Relaxed crystal structures

K(NH3)2NH2 (C2221), relaxed in r2SCAN+D3:
{"group": "C222_1", "cell": {"a": 6.705, "b": 9.752, "c": 6.521}, "sites": [["K", "4b", 0, 0.0613, 0.25], ["N", "4a", 0.6787, 0, 0], ["N", "8c", 0.232, 0.18, 0.9132], ["H", "8c", 0.0824, 0.4965, 0.8786], ["H", "8c", 0.1305, 0.3426, 0.4706], ["H", "8c", 0.2086, 0.2831, 0.939], ["H", "8c", 0.2451, 0.1652, 0.759]]}

Hg(NH2)Cl (Pmma), relaxed in r2SCAN+D3:
{"group": "Pmma", "cell": {"a": 6.754, "b": 4.368, "c": 5.086}, "sites": [["Hg", "2a", 0, 0, 0], ["N", "2e", 0.25, 0, 0.2384], ["Cl", "2f", 0.25, 0.5, 0.7213], ["H", "4k", 0.25, 0.187, 0.36]]}

LiNH2 (I-4), relaxed in r2SCAN+D3:
{"group": "I-4", "cell": {"a": 4.875, "c": 10.149}, "sites": [["Li", "2a", 0, 0, 0], ["Li", "2c", 0, 0.5, 0.25], ["Li", "4f", 0, 0.5, 0.0068], ["N", "8g", 0.2338, 0.2445, 0.1168], ["H", "8g", 0.2308, 0.1062, 0.1922], ["H", "8g", 0.4231, 0.3304, 0.126]]}

Mg(NH2)2 (Ibam), relaxed in r2SCAN+D3:
{"group": "Ibam", "cell": {"a": 9.898, "b": 4.904, "c": 5.759}, "sites": [["Mg", "4a", 0, 0, 0.25], ["N", "8j", 0.1078, 0.2138, 0], ["H", "8j", 0.2089, 0.1774, 0], ["H", "8j", 0.1009, 0.4202, 0]]}

Be(NH2)2 (Ibam), relaxed in r2SCAN+D3:
{"group": "Ibam", "cell": {"a": 9.471, "b": 4.727, "c": 4.518}, "sites": [["Be", "4a", 0, 0, 0.25], ["N", "8j", 0.0991, 0.192, 0], ["H", "8j", 0.2039, 0.1497, 0], ["H", "8j", 0.0913, 0.4053, 0]]}

LiNH2 (Pnma), relaxed in r2SCAN+D3:
{"group": "Pnma", "cell": {"a": 6.888, "b": 3.825, "c": 4.97}, "sites": [["Li", "4c", -0.085, 0.25, -0.0842], ["N", "4c", 0.1162, 0.25, 0.2116], ["H", "4c", 0.2635, 0.25, 0.1885], ["H", "4c", 0.0936, 0.25, 0.4141]]}

NaNH2 (Fddd), relaxed in r2SCAN+D3:
{"group": "Fddd", "origin": 1, "cell": {"a": 9.045, "b": 9.889, "c": 7.568}, "sites": [["Na", "16f", 0, 0.1506, 0], ["N", "16g", 0, 0, 0.2484], ["H", "32h", 0.0325, -0.0739, 0.3346]]}

Y(NH2)3 (P63/m), relaxed in r2SCAN+D3:
{"group": "P6_3/m", "cell": {"a": 6.241, "c": 6.688}, "sites": [["Y", "2b", 0, 0, 0], ["N", "6h", 0.2922, 0.0347, 0.25], ["H", "6h", 0.4432, 0.2076, 0.25], ["H", "6h", 0.3624, -0.0813, 0.25]]}

Y(NH2)3 (P-1), relaxed in r2SCAN+D3:
{"group": "P-1", "cell": {"a": 6.409, "b": 6.162, "c": 6.679, "alpha": 78.83, "beta": 86.47, "gamma": 120.01}, "sites": [["Y", "1a", 0, 0, 0], ["Y", "1b", 0, 0, 0.5], ["N", "2i", 0.3015, 0.0735, 0.2183], ["N", "2i", -0.0584, 0.2482, 0.2105], ["N", "2i", -0.2377, -0.3204, 0.3201], ["H", "2i", 0.4541, 0.2552, 0.1764], ["H", "2i", -0.2278, 0.2248, 0.2218], ["H", "2i", -0.2204, -0.4783, 0.3538], ["H", "2i", 0.366, -0.0487, 0.2329], ["H", "2i", 0.059, 0.4433, 0.1572], ["H", "2i", -0.4218, -0.3951, 0.3465]]}

Sc(NH2)3 (P-1), relaxed in r2SCAN+D3:
{"group": "P-1", "cell": {"a": 6.247, "b": 6.024, "c": 6.066, "alpha": 80.01, "beta": 86, "gamma": 119.92}, "sites": [["Sc", "1a", 0, 0, 0], ["Sc", "1b", 0, 0, 0.5], ["N", "2i", 0.2941, 0.0737, 0.2151], ["N", "2i", -0.0611, 0.2368, 0.215], ["N", "2i", -0.2285, -0.3088, 0.3183], ["H", "2i", 0.4491, 0.2585, 0.1699], ["H", "2i", -0.2364, 0.2086, 0.2307], ["H", "2i", -0.21, -0.469, 0.3534], ["H", "2i", 0.3586, -0.0523, 0.2278], ["H", "2i", 0.0581, 0.4352, 0.1619], ["H", "2i", -0.4163, -0.3817, 0.3429]]}

CaHf(NH2)6 (P-1), relaxed in r2SCAN+rVV10:
{"group": "P-1", "cell": {"a": 6.26, "b": 6.18, "c": 6.453, "alpha": 83, "beta": 82.03, "gamma": 121.88}, "sites": [["Hf", "1a", 0, 0, 0], ["Ca", "1b", 0, 0, 0.5], ["N", "2i", 0.3108, 0.0776, 0.1627], ["N", "2i", -0.0551, 0.2418, 0.1964], ["N", "2i", -0.2513, -0.3192, 0.2843], ["H", "2i", 0.4682, 0.2652, 0.1323], ["H", "2i", -0.2378, 0.2004, 0.2393], ["H", "2i", -0.2265, -0.4676, 0.324], ["H", "2i", 0.3816, -0.037, 0.1575], ["H", "2i", 0.0621, 0.4398, 0.1423], ["H", "2i", -0.4457, -0.4027, 0.3246]]}

Y(NH2)3 (P21/c), relaxed in r2SCAN+D3:
{"group": "P2_1/n", "cell": {"a": 6.139, "b": 6.648, "c": 10.465, "beta": 87.87}, "sites": [["Y", "4e", 0.2211, 0.0821, 0.2461], ["N", "4e", 0.5267, 0.3106, 0.2735], ["N", "4e", 0.0712, 0.3389, 0.3805], ["N", "4e", 0.1579, 0.3448, 0.0958], ["H", "4e", 0.5841, 0.2873, 0.3623], ["H", "4e", -0.0891, 0.3758, 0.3756], ["H", "4e", 0.2613, 0.3437, 0.0173], ["H", "4e", 0.6593, 0.2953, 0.2132], ["H", "4e", 0.0996, 0.3408, 0.4756], ["H", "4e", 0.0081, 0.3724, 0.0613]]}

Y(NH2)3 (P63), relaxed in r2SCAN+D3:
{"group": "P6_3", "cell": {"a": 10.458, "c": 6.714}, "sites": [["Y", "2a", 0, 0, 0], ["Y", "2b", "1/3", "2/3", 0.225], ["Y", "2b", "1/3", "2/3", 0.7257], ["N", "6c", 0.0222, 0.1752, 0.7511], ["N", "6c", 0.1547, 0.6345, 0.9747], ["N", "6c", 0.2303, 0.752, 0.4747], ["H", "6c", 0.0602, 0.7997, 0.2528], ["H", "6c", 0.0616, 0.5334, 0.9737], ["H", "6c", 0.1163, 0.2749, 0.7393], ["H", "6c", 0.117, 0.7072, 0.9802], ["H", "6c", 0.1199, 0.7134, 0.483], ["H", "6c", 0.1363, 0.411, 0.4748]]}

Y(NH2)3 (R-3), relaxed in r2SCAN+D3:
{"group": "R-3", "cell": {"a": 10.385, "c": 6.667}, "sites": [["Y", "3a", 0, 0, 0], ["Y", "3b", 0, 0, 0.5], ["N", "18f", 0.1701, 0.0063, 0.2509], ["H", "18f", 0.2698, 0.101, 0.2694], ["H", "18f", 0.1976, -0.0746, 0.2375]]}

Y(NH2)3 (R3c), relaxed in r2SCAN+D3:
{"group": "R3c", "cell": {"a": 9.779, "c": 6.767}, "sites": [["Y", "6a", 0, 0, 0], ["N", "18b", 0.0703, 0.1983, 0.2477], ["H", "18b", 0.0041, 0.2496, 0.2788], ["H", "18b", 0.0433, 0.4836, 0.4086]]}

Y(NH2)3 (R3c), relaxed in r2SCAN:
{"group": "R3c", "cell": {"a": 10.297, "c": 6.737}, "sites": [["Y", "6a", 0, 0, 0], ["N", "18b", 0.0445, 0.1848, 0.248], ["H", "18b", -0.0252, 0.2265, 0.274], ["H", "18b", 0.0559, 0.5186, 0.4052]]}
